Relaxed surfaces of LaInPt (P-62m)

Miller indices refer to the conventional cell with roughly a = 7.8 Å, c = 4.2 Å. A slab's termination, or an adsorbate's site, needn't be the most stable one. Unless it was free, the lattice is the bulk crystal's, which may come from another functional.

A (11-21) slab (9 In, 9 La and 9 Pt atoms), relaxed in PBE with the first 9 atoms held:
27
Lattice="8.8454 0 0 -1.5046 8.7165 0 0 0 22.7588" pbc="T T F"
Pt 6.368 4.06 10.664
Pt 2.918 6.966 10.664
La 4.789 1.358 10.914
La 0.523 4.95 10.914
In 8.104 1.729 11.37
In 0.325 8.28 11.37
La 5.919 7.028 11.586
Pt 1.945 2.31 12.086
In 3.775 4.482 12.095
Pt 4.503 1.612 8.152
La 7.454 2.624 8.185
Pt 0.823 4.712 8.152
La 1.317 7.792 8.185
In 7.156 6.042 8.397
In 4.737 8.08 8.397
La 3.952 4.693 8.828
In 1.828 2.171 9.11
Pt 7.333 8.707 9.253
Pt 6.461 0.583 13.504
Pt -0.525 6.466 13.504
La 6.736 3.715 13.761
La 2.515 7.27 13.761
La 0.521 0.619 14.285
In 3.789 1.987 14.371
In 1.314 4.072 14.371
Pt 4.053 4.812 14.715
In 5.774 6.856 14.996

A (11-21) slab (9 In, 9 La and 9 Pt atoms), relaxed in PBE with the first 15 atoms held:
27
Lattice="8.8454 0 0 -1.5046 8.7165 0 0 0 22.7588" pbc="T T F"
Pt 4.503 1.612 6.902
La 7.454 2.624 6.935
Pt 0.823 4.712 6.902
La 1.317 7.792 6.935
In 7.156 6.042 7.147
In 4.737 8.08 7.147
La 3.952 4.693 7.578
In 1.828 2.171 7.86
Pt 7.333 8.707 8.003
Pt 6.368 4.06 9.414
Pt 2.918 6.966 9.414
La 4.789 1.358 9.664
La 0.523 4.95 9.664
In 8.104 1.729 10.12
In 0.325 8.28 10.12
La 5.92 7.03 10.277
In 3.724 4.422 10.725
Pt 1.918 2.278 10.823
Pt 6.453 0.577 12.237
Pt -0.529 6.457 12.237
La 6.714 3.713 12.479
La 2.517 7.248 12.479
La 0.508 0.603 13.033
In 3.777 1.97 13.095
In 1.299 4.057 13.095
Pt 4.039 4.796 13.359
In 5.758 6.837 13.695

A (11-21) slab with H added as an adsorbate (1 H, 9 In, 9 La and 9 Pt atoms), relaxed in PBE with the first 15 atoms held:
28
Lattice="8.8454 0 0 -1.5046 8.7165 0 0 0 22.7588" pbc="T T F"
Pt 4.503 1.612 6.902
La 7.454 2.624 6.935
Pt 0.823 4.712 6.902
La 1.317 7.792 6.935
In 7.156 6.042 7.147
In 4.737 8.08 7.147
La 3.952 4.693 7.578
In 1.828 2.171 7.86
Pt 7.333 8.707 8.003
Pt 6.368 4.06 9.414
Pt 2.918 6.966 9.414
La 4.789 1.358 9.664
La 0.523 4.95 9.664
In 8.104 1.729 10.12
In 0.325 8.28 10.12
La 5.929 7.012 10.276
In 3.764 4.407 10.721
Pt 1.895 2.299 10.851
Pt 6.416 0.518 12.197
Pt -0.507 6.38 12.223
La 6.744 3.649 12.534
La 2.502 7.235 12.469
La 0.457 0.61 13.064
In 3.735 1.955 13.084
In 1.256 4.126 13.066
Pt 4.009 4.75 13.366
In 5.75 6.779 13.674
H -0.157 2.847 13.812

A (11-21) slab with H added as an adsorbate (1 H, 9 In, 9 La and 9 Pt atoms), relaxed in PBE with the first 14 atoms held:
28
Lattice="8.8454 0 0 -1.5046 8.7165 0 0 0 22.7588" pbc="T T F"
In 5.774 6.856 6.512
Pt 4.053 4.812 6.794
In 3.789 1.987 7.138
In 1.314 4.072 7.138
La 0.521 0.619 7.223
La 6.736 3.715 7.748
La 2.515 7.27 7.748
Pt 6.461 0.583 8.005
Pt -0.525 6.466 8.005
Pt 1.945 2.31 9.423
In 3.775 4.482 9.414
La 5.919 7.028 9.923
In 8.104 1.729 10.139
In 0.325 8.28 10.139
La 4.769 1.381 10.466
La 0.526 4.923 10.492
Pt 6.373 4.055 10.788
Pt 2.924 6.988 10.823
Pt -1.489 8.709 12.247
In 1.81 2.204 12.373
La 3.944 4.721 12.714
In 7.232 6.02 13.001
In 4.748 8.157 13.014
Pt 4.502 1.671 13.254
La 7.491 2.679 13.306
La 1.375 7.807 13.333
Pt 0.921 4.745 13.354
H 2.114 5.618 14.338

A (11-21) slab with H added as an adsorbate (1 H, 9 In, 9 La and 9 Pt atoms), relaxed in PBE with the first 15 atoms held:
28
Lattice="8.8454 0 0 -1.5046 8.7165 0 0 0 22.7588" pbc="T T F"
Pt 4.503 1.612 6.902
La 7.454 2.624 6.935
Pt 0.823 4.712 6.902
La 1.317 7.792 6.935
In 7.156 6.042 7.147
In 4.737 8.08 7.147
La 3.952 4.693 7.578
In 1.828 2.171 7.86
Pt 7.333 8.707 8.003
Pt 6.368 4.06 9.414
Pt 2.918 6.966 9.414
La 4.789 1.358 9.664
La 0.523 4.95 9.664
In 8.104 1.729 10.12
In 0.325 8.28 10.12
La 5.917 7.025 10.289
In 3.752 4.456 10.778
Pt 1.917 2.276 10.857
Pt 6.448 0.579 12.236
Pt -0.524 6.452 12.236
La 6.701 3.713 12.477
La 2.521 7.236 12.471
La 0.497 0.586 13.034
In 3.792 1.948 13.063
In 1.291 4.067 13.055
Pt 4.043 4.773 13.501
In 5.755 6.835 13.673
H 3.932 4.591 15.1
